Relaxed point defects in TaC2Ti2N (P63/mmc)

Each is one defect in a periodic cell, named by the atoms that it adds and removes. Nearby atoms may have rearranged, and its site needn't be the most stable one. Unless it was free, the lattice is the bulk crystal's, which may come from another functional.

Cu in place of one Ti atom (C56CuN28Ta28Ti55), relaxed in r2SCAN:
168
Lattice="-7.6743 -2.6585 0 6.1394 -5.3169 0 0 0 30.1596" pbc="T T T"
Ta -1.525 -7.969 0.008
Ta 0.001 -5.328 0.008
Ta -4.615 -2.654 0.008
Ta -1.535 -2.658 0.006
C -1.58 -6.175 1.293
C 1.582 -6.177 1.293
C -6.141 -3.598 1.293
C -3.073 -3.541 1.322
C -0.002 -3.55 1.322
C 3.07 -3.545 1.319
C -1.529 -0.885 1.322
Cu 0 -7.089 2.223
Ti -1.517 -4.456 2.515
Ti 1.525 -4.458 2.504
Ti -4.623 -4.409 2.504
Ti 4.633 -4.426 2.504
Ti -3.101 -1.775 2.515
Ti 0.013 -1.744 2.515
N -3.056 -5.332 3.762
N 3.049 -5.321 3.762
N -0.001 -5.224 3.823
N -4.524 -2.704 3.823
N -1.535 -2.658 3.778
N 1.542 -2.639 3.762
N -0.08 -0.047 3.823
Ti -1.52 -6.213 5.008
Ti 1.519 -6.211 5.008
Ti -6.139 -3.527 5.008
Ti 3.07 -3.545 5.04
Ti -3.061 -3.544 5.05
Ti -0.005 -3.537 5.05
Ti -1.539 -0.894 5.05
C 0 -7.089 6.187
C -4.606 -4.433 6.195
C -1.526 -4.439 6.203
C 1.537 -4.43 6.195
C 4.603 -4.429 6.195
C -3.081 -1.776 6.203
C 0.002 -1.761 6.203
Ta -1.536 -7.972 7.544
Ta -3.069 -5.318 7.549
Ta 0.003 -5.317 7.544
Ta 3.068 -5.317 7.549
Ta -4.606 -2.661 7.544
Ta 1.535 -2.657 7.549
Ta -1.535 -2.658 7.556
C 0 -7.089 8.901
C -4.604 -4.432 8.902
C -1.535 -4.431 8.901
C 1.535 -4.43 8.902
C 4.603 -4.431 8.902
C -3.07 -1.772 8.901
C 0 -1.772 8.901
Ti -1.534 -6.203 10.045
Ti 1.534 -6.204 10.045
Ti -6.14 -3.544 10.045
Ti -3.071 -3.545 10.047
Ti 0.001 -3.546 10.047
Ti 3.07 -3.545 10.044
Ti -1.534 -0.885 10.047
N -3.07 -5.317 11.325
N 0 -5.317 11.324
N 3.07 -5.317 11.325
N -4.605 -2.659 11.324
N -1.535 -2.658 11.326
N 1.535 -2.658 11.325
N 0 0 11.324
Ti 0 -7.089 12.584
Ti -4.605 -4.431 12.584
Ti -1.535 -4.43 12.584
Ti 1.535 -4.431 12.584
Ti 4.605 -4.43 12.584
Ti -3.069 -1.772 12.584
Ti 0 -1.773 12.584
C -1.535 -6.203 13.764
C 1.535 -6.203 13.764
C -6.14 -3.544 13.764
C -3.07 -3.544 13.764
C 0 -3.545 13.764
C 3.07 -3.545 13.764
C -1.535 -0.886 13.764
Ta -3.069 -5.317 15.082
Ta 0 -5.317 15.082
Ta 3.069 -5.317 15.082
Ta -4.605 -2.658 15.082
Ta -1.535 -2.658 15.082
Ta 1.535 -2.658 15.082
Ta 0 0 15.082
C 0 -7.089 16.399
C -4.605 -4.431 16.399
C -1.535 -4.431 16.399
C 1.535 -4.431 16.399
C 4.604 -4.431 16.399
C -3.07 -1.772 16.399
C 0 -1.772 16.399
Ti -1.535 -6.203 17.578
Ti 1.535 -6.203 17.578
Ti -6.14 -3.545 17.578
Ti -3.07 -3.545 17.578
Ti 0 -3.544 17.578
Ti 3.07 -3.545 17.577
Ti -1.535 -0.886 17.578
N -3.069 -5.317 18.841
N 0 -5.317 18.841
N 3.07 -5.317 18.841
N -4.604 -2.658 18.841
N -1.535 -2.658 18.84
N 1.535 -2.658 18.841
N 0 0 18.841
Ti 0 -7.089 20.113
Ti -4.605 -4.43 20.113
Ti -1.535 -4.431 20.113
Ti 1.535 -4.431 20.113
Ti 4.605 -4.431 20.113
Ti -3.07 -1.772 20.113
Ti 0 -1.772 20.113
C -1.535 -6.204 21.263
C 1.535 -6.203 21.263
C -6.139 -3.544 21.263
C -3.07 -3.544 21.263
C 0 -3.545 21.263
C 3.07 -3.545 21.264
C -1.534 -0.886 21.263
Ta -3.069 -5.316 22.617
Ta -0.001 -5.317 22.617
Ta 3.07 -5.318 22.617
Ta -4.604 -2.658 22.617
Ta -1.535 -2.658 22.617
Ta 1.534 -2.658 22.617
Ta 0.001 0 22.617
C -1.534 -6.203 23.971
C 1.534 -6.204 23.971
C -6.14 -3.544 23.971
C -3.069 -3.543 23.971
C -0.001 -3.545 23.971
C 3.07 -3.545 23.97
C -1.534 -0.887 23.971
Ti 0 -7.089 25.131
Ti -4.604 -4.431 25.12
Ti -1.537 -4.432 25.13
Ti 1.535 -4.431 25.12
Ti 4.605 -4.431 25.12
Ti -3.07 -1.77 25.13
Ti 0.002 -1.773 25.13
N -1.537 -7.972 26.392
N -3.069 -5.315 26.39
N 0.004 -5.317 26.392
N 3.071 -5.319 26.39
N -4.606 -2.662 26.392
N -1.535 -2.658 26.395
N 1.532 -2.659 26.39
Ti 3.07 -3.545 27.638
Ti -1.543 -6.211 27.668
Ti 1.532 -6.192 27.668
Ti -0.009 -3.554 27.653
Ti -6.128 -3.547 27.668
Ti -3.074 -3.532 27.653
Ti -1.522 -0.889 27.653
C 0 -7.089 28.848
C -4.608 -4.425 28.84
C -1.535 -4.43 28.842
C 1.532 -4.437 28.84
C 4.611 -4.43 28.84
C -3.069 -1.773 28.842
C -0.001 -1.773 28.842
Ta -3.097 -5.294 30.134
Ta 3.103 -5.305 30.134
Ta 1.528 -2.693 30.134

Cu in place of one Ta atom (C56CuN28Ta27Ti56), relaxed in r2SCAN:
168
Lattice="-7.6743 -2.6585 0 6.1394 -5.3169 0 0 0 30.1596" pbc="T T T"
Ta -3.046 -5.342 -0.002
Ta -4.636 -2.664 -0.002
Ta -1.523 -2.626 -0.002
Cu -7.672 -2.657 0.263
C -1.532 -6.159 1.342
C 1.533 -6.204 1.313
C -6.101 -3.567 1.342
C -3.068 -3.544 1.318
C 0.002 -3.54 1.313
C 3.074 -3.546 1.313
C -1.572 -0.905 1.342
Ti -0.028 -7.108 2.465
Ti -4.566 -4.472 2.513
Ti -1.515 -4.377 2.513
Ti 1.536 -4.43 2.491
Ti 4.638 -4.446 2.465
Ti -3.123 -1.783 2.513
Ti -0.001 -1.736 2.465
N -3.066 -5.314 3.769
N 0.003 -5.306 3.766
N 3.062 -5.32 3.766
N -7.673 -2.657 3.757
N -4.602 -2.66 3.769
N -1.536 -2.657 3.769
N 1.545 -2.664 3.766
Ti -1.539 -6.198 5.018
Ti 1.527 -6.199 5.039
Ti 3.074 -3.553 5.039
Ti -6.132 -3.541 5.018
Ti -3.068 -3.544 5.047
Ti 0.009 -3.537 5.039
Ti -1.534 -0.892 5.018
C -0.001 -7.089 6.185
C -4.604 -4.431 6.188
C -1.531 -4.43 6.188
C 1.536 -4.43 6.188
C 4.609 -4.432 6.185
C -3.069 -1.77 6.188
C 0.002 -1.768 6.185
Ta -3.068 -5.316 7.542
Ta 0.001 -5.317 7.539
Ta 3.072 -5.316 7.539
Ta -7.673 -2.658 7.536
Ta -4.603 -2.658 7.542
Ta -1.534 -2.657 7.542
Ta 1.536 -2.656 7.539
C 0.002 -7.088 8.894
C -4.603 -4.43 8.894
C -1.534 -4.43 8.894
C 1.536 -4.43 8.894
C 4.606 -4.429 8.894
C -3.068 -1.772 8.894
C 0.001 -1.772 8.894
Ti -1.532 -6.203 10.045
Ti 1.537 -6.202 10.044
Ti -6.139 -3.544 10.045
Ti -3.068 -3.544 10.046
Ti 0.002 -3.544 10.044
Ti 3.071 -3.544 10.044
Ti -1.533 -0.884 10.045
N -3.069 -5.316 11.318
N 0.001 -5.316 11.317
N 3.071 -5.316 11.317
N -7.673 -2.658 11.317
N -4.603 -2.657 11.318
N -1.533 -2.658 11.318
N 1.536 -2.657 11.317
Ti 0.002 -7.089 12.581
Ti -4.603 -4.43 12.581
Ti -1.533 -4.43 12.581
Ti 1.536 -4.43 12.581
Ti 4.606 -4.429 12.581
Ti -3.068 -1.771 12.581
Ti 0.001 -1.772 12.581
C -1.533 -6.202 13.761
C 1.536 -6.202 13.761
C -6.138 -3.544 13.761
C -3.068 -3.544 13.761
C 0.001 -3.544 13.761
C 3.071 -3.544 13.761
C -1.534 -0.885 13.761
Ta -3.068 -5.316 15.079
Ta 0.001 -5.316 15.078
Ta 3.071 -5.316 15.078
Ta -7.673 -2.658 15.079
Ta -4.603 -2.658 15.079
Ta -1.533 -2.657 15.079
Ta 1.536 -2.658 15.078
C 0.002 -7.088 16.397
C -4.603 -4.43 16.397
C -1.533 -4.43 16.397
C 1.536 -4.43 16.397
C 4.606 -4.43 16.397
C -3.068 -1.771 16.397
C 0.001 -1.772 16.397
Ti -1.533 -6.202 17.577
Ti 1.536 -6.202 17.577
Ti -6.138 -3.544 17.577
Ti -3.068 -3.544 17.577
Ti 0.001 -3.544 17.577
Ti 3.071 -3.544 17.577
Ti -1.534 -0.885 17.577
N -3.068 -5.316 18.84
N 0.001 -5.316 18.839
N 3.071 -5.317 18.839
N -7.673 -2.658 18.84
N -4.603 -2.658 18.84
N -1.533 -2.658 18.84
N 1.537 -2.657 18.839
Ti 0.001 -7.09 20.114
Ti -4.603 -4.43 20.115
Ti -1.533 -4.429 20.115
Ti 1.536 -4.43 20.113
Ti 4.607 -4.43 20.114
Ti -3.069 -1.772 20.115
Ti 0.001 -1.771 20.114
C -1.533 -6.202 21.264
C 1.537 -6.202 21.263
C -6.138 -3.544 21.264
C -3.068 -3.544 21.263
C 0.001 -3.544 21.263
C 3.071 -3.544 21.263
C -1.534 -0.885 21.264
Ta -3.068 -5.317 22.618
Ta 0.002 -5.316 22.615
Ta 3.071 -5.315 22.615
Ta -7.673 -2.658 22.622
Ta -4.604 -2.658 22.618
Ta -1.533 -2.657 22.618
Ta 1.536 -2.658 22.615
C -1.534 -6.206 23.972
C 1.538 -6.204 23.969
C -6.141 -3.542 23.972
C -3.068 -3.544 23.97
C -0.001 -3.544 23.969
C 3.072 -3.541 23.969
C -1.53 -0.884 23.972
Ti 0.003 -7.079 25.142
Ti -4.607 -4.419 25.121
Ti -1.541 -4.439 25.121
Ti 1.536 -4.43 25.113
Ti 4.598 -4.433 25.142
Ti -3.057 -1.773 25.121
Ti 0.009 -1.777 25.142
N -3.081 -5.309 26.392
N 0.006 -5.32 26.385
N 3.072 -5.31 26.385
N -7.673 -2.658 26.402
N -4.59 -2.65 26.392
N -1.534 -2.672 26.392
N 1.53 -2.66 26.385
Ti 1.598 -6.189 27.641
Ti -0.018 -3.603 27.641
Ti 3.029 -3.497 27.641
Ti -1.53 -6.253 27.702
Ti -6.184 -3.521 27.702
Ti -3.068 -3.544 27.663
Ti -1.491 -0.857 27.702
C 0.034 -7.072 28.814
C -4.607 -4.426 28.843
C -1.535 -4.435 28.843
C 1.536 -4.43 28.838
C 4.575 -4.409 28.814
C -3.063 -1.77 28.843
C -0.001 -1.809 28.814
Ta -0.008 -5.349 30.153
Ta 3.104 -5.308 30.153
Ta 1.512 -2.633 30.153

Cu in place of one C atom (C55CuN28Ta28Ti56), relaxed in r2SCAN:
168
Lattice="-7.6743 -2.6585 0 6.1394 -5.3169 0 0 0 30.1596" pbc="T T T"
Ta 3.098 -5.308 0.001
Ta -1.539 -2.684 0.002
Ta 1.537 -2.658 0.009
Ta -4.622 -2.639 0.001
C 1.53 -6.204 1.311
C 3.072 -3.552 1.317
C -6.13 -3.538 1.317
C -3.062 -3.549 1.31
C -0.006 -3.54 1.317
C -1.532 -0.878 1.311
Cu -1.533 -6.202 1.431
Ti -4.574 -4.466 2.49
Ti 1.491 -4.437 2.49
Ti -3.068 -1.772 2.472
Ti 0.019 -1.728 2.49
Ti 0.147 -7.197 2.637
Ti 4.439 -4.502 2.637
Ti -1.511 -4.249 2.637
N -3.09 -5.317 3.798
N 0.012 -5.298 3.798
N 3.042 -5.33 3.799
N -4.577 -2.676 3.799
N 1.536 -2.658 3.784
N -1.531 -2.627 3.799
N 0.012 -0.018 3.798
Ti -1.534 -6.202 5.049
Ti 1.544 -6.179 5.057
Ti -6.159 -3.552 5.074
Ti 0.018 -3.558 5.074
Ti -3.093 -3.549 5.058
Ti 3.075 -3.522 5.073
Ti -1.517 -0.903 5.058
C -0.001 -7.089 6.212
C -4.607 -4.428 6.223
C -1.532 -4.432 6.212
C 1.54 -4.427 6.223
C 4.607 -4.427 6.212
C -3.069 -1.772 6.219
C 0.001 -1.776 6.222
Ta -1.537 -7.971 7.57
Ta -3.064 -5.315 7.57
Ta 0 -5.321 7.57
Ta 3.073 -5.316 7.569
Ta -4.604 -2.656 7.568
Ta -1.535 -2.659 7.568
Ta 1.536 -2.658 7.569
C 0 -7.089 8.918
C -4.602 -4.429 8.919
C -1.532 -4.43 8.918
C 1.536 -4.431 8.92
C 4.606 -4.429 8.918
C -3.068 -1.771 8.918
C 0 -1.771 8.919
Ti -1.534 -6.202 10.067
Ti 1.537 -6.203 10.066
Ti -6.138 -3.544 10.064
Ti -3.068 -3.542 10.066
Ti 0.002 -3.544 10.064
Ti 3.071 -3.543 10.064
Ti -1.535 -0.886 10.066
N -3.068 -5.316 11.336
N 0.001 -5.316 11.336
N 3.071 -5.316 11.336
N -7.673 -2.658 11.336
N -4.603 -2.657 11.336
N -1.534 -2.658 11.336
N 1.536 -2.658 11.336
Ti 0.002 -7.089 12.592
Ti -4.603 -4.43 12.592
Ti -1.533 -4.429 12.592
Ti 1.536 -4.43 12.592
Ti 4.605 -4.43 12.593
Ti -3.068 -1.772 12.593
Ti 0.001 -1.772 12.592
C -1.534 -6.202 13.768
C 1.536 -6.203 13.769
C -6.138 -3.544 13.769
C -3.068 -3.544 13.769
C 0.001 -3.544 13.769
C 3.071 -3.544 13.769
C -1.534 -0.885 13.769
Ta -3.069 -5.316 15.084
Ta 0.001 -5.316 15.085
Ta 3.071 -5.316 15.084
Ta -7.673 -2.658 15.084
Ta -4.603 -2.658 15.084
Ta -1.534 -2.658 15.084
Ta 1.536 -2.658 15.083
C 0.001 -7.088 16.398
C -4.603 -4.43 16.399
C -1.534 -4.43 16.398
C 1.536 -4.43 16.399
C 4.606 -4.43 16.398
C -3.068 -1.772 16.399
C 0.001 -1.772 16.399
Ti -1.534 -6.202 17.574
Ti 1.536 -6.202 17.574
Ti -6.137 -3.544 17.574
Ti -3.068 -3.544 17.574
Ti 0.001 -3.543 17.574
Ti 3.071 -3.545 17.574
Ti -1.533 -0.885 17.574
N -1.534 -7.974 18.833
N -3.068 -5.316 18.833
N 0.002 -5.317 18.833
N 3.071 -5.316 18.833
N -4.603 -2.658 18.833
N -1.534 -2.657 18.832
N 1.536 -2.658 18.833
Ti 0.002 -7.088 20.103
Ti -4.604 -4.43 20.102
Ti -1.534 -4.43 20.103
Ti 1.537 -4.429 20.102
Ti 4.606 -4.43 20.103
Ti -3.068 -1.771 20.099
Ti 0.002 -1.772 20.102
C -1.533 -6.202 21.249
C 1.536 -6.202 21.249
C -6.137 -3.543 21.249
C -3.068 -3.544 21.248
C 0.001 -3.543 21.249
C 3.071 -3.545 21.249
C -1.533 -0.885 21.249
Ta -3.069 -5.316 22.598
Ta 0.002 -5.315 22.598
Ta 3.071 -5.318 22.598
Ta -7.672 -2.658 22.598
Ta -4.601 -2.657 22.598
Ta -1.535 -2.657 22.598
Ta 1.537 -2.658 22.6
C -1.533 -6.202 23.949
C 1.537 -6.202 23.95
C -6.137 -3.545 23.95
C -3.068 -3.543 23.95
C 0.003 -3.543 23.95
C 3.07 -3.543 23.95
C -1.533 -0.886 23.95
Ti -0.002 -7.089 25.094
Ti -4.602 -4.43 25.102
Ti -1.531 -4.433 25.093
Ti 1.537 -4.43 25.102
Ti 4.608 -4.426 25.093
Ti -3.068 -1.771 25.119
Ti 0.001 -1.771 25.102
N -3.064 -5.313 26.364
N 0.003 -5.32 26.363
N 3.076 -5.315 26.367
N 6.137 -5.314 26.363
N -4.605 -2.654 26.366
N -1.535 -2.661 26.367
N 1.537 -2.657 26.362
Ti -1.533 -6.202 27.638
Ti 1.529 -6.22 27.624
Ti 3.057 -3.577 27.618
Ti -6.101 -3.54 27.617
Ti -3.049 -3.541 27.625
Ti -0.02 -3.514 27.617
Ti -1.545 -0.87 27.624
C 0.003 -7.09 28.814
C -4.609 -4.422 28.804
C -1.532 -4.428 28.814
C 1.546 -4.428 28.804
C 4.605 -4.43 28.814
C -3.068 -1.771 28.825
C -0.001 -1.781 28.803
Ta -3.149 -5.263 30.041
Ta 0.089 -5.271 30.041
Ta -0.003 -0.096 30.041

Cu in place of one N atom (C56CuN27Ta28Ti56), relaxed in r2SCAN:
168
Lattice="-7.6743 -2.6585 0 6.1394 -5.3169 0 0 0 30.1596" pbc="T T T"
Ta -7.673 -2.658 0
C -1.532 -6.205 1.301
C 1.564 -6.191 1.279
C -0.003 -3.573 1.279
C -6.141 -3.543 1.301
C -3.068 -3.543 1.3
C 3.048 -3.525 1.279
C -1.531 -0.883 1.301
Ti 0.141 -7.031 2.425
Ti 4.488 -4.337 2.424
Ti -0.017 -1.92 2.424
Ti -1.545 -4.459 2.494
Ti -4.621 -4.403 2.493
Ti 1.537 -4.429 2.535
Ti -3.035 -1.767 2.494
N -3.075 -5.297 3.76
N 0.011 -5.297 3.769
N 3.052 -5.317 3.77
Cu -7.673 -2.657 3.758
N -4.582 -2.66 3.76
N -1.545 -2.673 3.76
N 1.548 -2.674 3.77
Ti 1.493 -6.202 5.047
Ti 3.092 -3.582 5.048
Ti -3.068 -3.544 4.991
Ti 0.025 -3.507 5.048
Ti -1.52 -6.047 5.107
Ti -6.01 -3.633 5.107
Ti -1.674 -0.951 5.109
C 0 -7.091 6.199
C -4.579 -4.448 6.233
C -1.53 -4.4 6.233
C 1.537 -4.43 6.209
C 4.61 -4.43 6.2
C -3.095 -1.783 6.233
C 0 -1.768 6.2
Ta -7.672 -2.657 7.537
Ta -3.064 -5.321 7.578
Ta 0.008 -5.315 7.579
Ta 3.067 -5.311 7.579
Ta -4.609 -2.658 7.578
Ta -1.53 -2.652 7.578
Ta 1.535 -2.664 7.579
C 0.001 -7.087 8.915
C -4.605 -4.432 8.922
C -1.53 -4.431 8.922
C 1.536 -4.43 8.925
C 4.606 -4.431 8.916
C -3.069 -1.769 8.922
C 0.003 -1.771 8.916
Ti -1.534 -6.206 10.063
Ti 1.543 -6.201 10.071
Ti -6.141 -3.541 10.063
Ti -3.068 -3.544 10.064
Ti -0.001 -3.55 10.071
Ti 3.067 -3.539 10.071
Ti -1.53 -0.884 10.063
N -3.068 -5.317 11.34
N 0 -5.316 11.34
N 3.071 -5.317 11.34
N -7.673 -2.658 11.339
N -4.604 -2.658 11.34
N -1.533 -2.656 11.34
N 1.537 -2.657 11.34
Ti 0.001 -7.087 12.593
Ti -4.603 -4.429 12.595
Ti -1.534 -4.43 12.595
Ti 1.536 -4.43 12.598
Ti 4.605 -4.431 12.593
Ti -3.068 -1.773 12.595
Ti 0.003 -1.772 12.593
C -1.534 -6.203 13.774
C 1.536 -6.203 13.774
C -6.138 -3.544 13.774
C -3.068 -3.544 13.774
C 0.001 -3.544 13.774
C 3.072 -3.544 13.774
C -1.533 -0.885 13.774
Ta -3.068 -5.316 15.089
Ta 0.002 -5.316 15.09
Ta 3.07 -5.316 15.09
Ta -7.673 -2.658 15.089
Ta -4.603 -2.658 15.089
Ta -1.533 -2.658 15.089
Ta 1.536 -2.659 15.09
C 0.001 -7.089 16.404
C -4.603 -4.43 16.404
C -1.534 -4.43 16.404
C 1.536 -4.43 16.404
C 4.606 -4.43 16.404
C -3.068 -1.772 16.404
C 0.001 -1.771 16.404
Ti -1.534 -6.202 17.581
Ti 1.536 -6.202 17.581
Ti -6.138 -3.544 17.581
Ti -3.069 -3.544 17.582
Ti 0.002 -3.544 17.581
Ti 3.07 -3.544 17.581
Ti -1.534 -0.886 17.581
N -3.069 -5.316 18.841
N 0.001 -5.316 18.841
N 3.071 -5.316 18.841
N -7.673 -2.658 18.842
N -4.603 -2.658 18.841
N -1.534 -2.658 18.841
N 1.536 -2.658 18.841
Ti 0.001 -7.089 20.109
Ti -4.603 -4.431 20.11
Ti -1.533 -4.429 20.11
Ti 1.536 -4.43 20.108
Ti 4.606 -4.43 20.109
Ti -3.07 -1.771 20.11
Ti 0.001 -1.771 20.109
C -1.533 -6.202 21.259
C 1.536 -6.202 21.259
C -6.138 -3.545 21.259
C -3.069 -3.544 21.259
C 0.001 -3.544 21.259
C 3.071 -3.544 21.259
C -1.534 -0.885 21.259
Ta -3.069 -5.316 22.61
Ta 0.002 -5.316 22.609
Ta 3.07 -5.316 22.609
Ta -7.673 -2.658 22.611
Ta -4.604 -2.658 22.61
Ta -1.534 -2.658 22.61
Ta 1.536 -2.659 22.609
C -1.534 -6.203 23.962
C 1.536 -6.202 23.961
C -6.139 -3.544 23.961
C -3.069 -3.544 23.961
C 0.001 -3.544 23.961
C 3.071 -3.544 23.961
C -1.533 -0.885 23.961
Ti 0.002 -7.087 25.114
Ti -4.604 -4.428 25.107
Ti -1.534 -4.432 25.107
Ti 1.536 -4.43 25.122
Ti 4.605 -4.43 25.114
Ti -3.066 -1.771 25.107
Ti 0.002 -1.772 25.114
N -3.071 -5.317 26.378
N 0.001 -5.315 26.379
N 3.071 -5.317 26.379
N -7.673 -2.658 26.382
N -4.603 -2.655 26.379
N -1.531 -2.659 26.378
N 1.537 -2.657 26.379
Ti -1.521 -6.205 27.638
Ti 1.545 -6.208 27.638
Ti -6.147 -3.554 27.637
Ti -3.068 -3.544 27.637
Ti -0.009 -3.549 27.638
Ti 3.071 -3.533 27.638
Ti -1.538 -0.873 27.638
C 0.001 -7.091 28.823
C -4.605 -4.43 28.817
C -1.532 -4.431 28.817
C 1.536 -4.43 28.818
C 4.609 -4.429 28.823
C -3.068 -1.77 28.817
C -0.001 -1.77 28.823
Ta -3.06 -5.309 30.118
Ta -0.008 -5.31 30.133
Ta 3.071 -5.327 30.132
Ta -4.602 -2.668 30.119
Ta -1.543 -2.654 30.119
Ta 1.546 -2.652 30.133
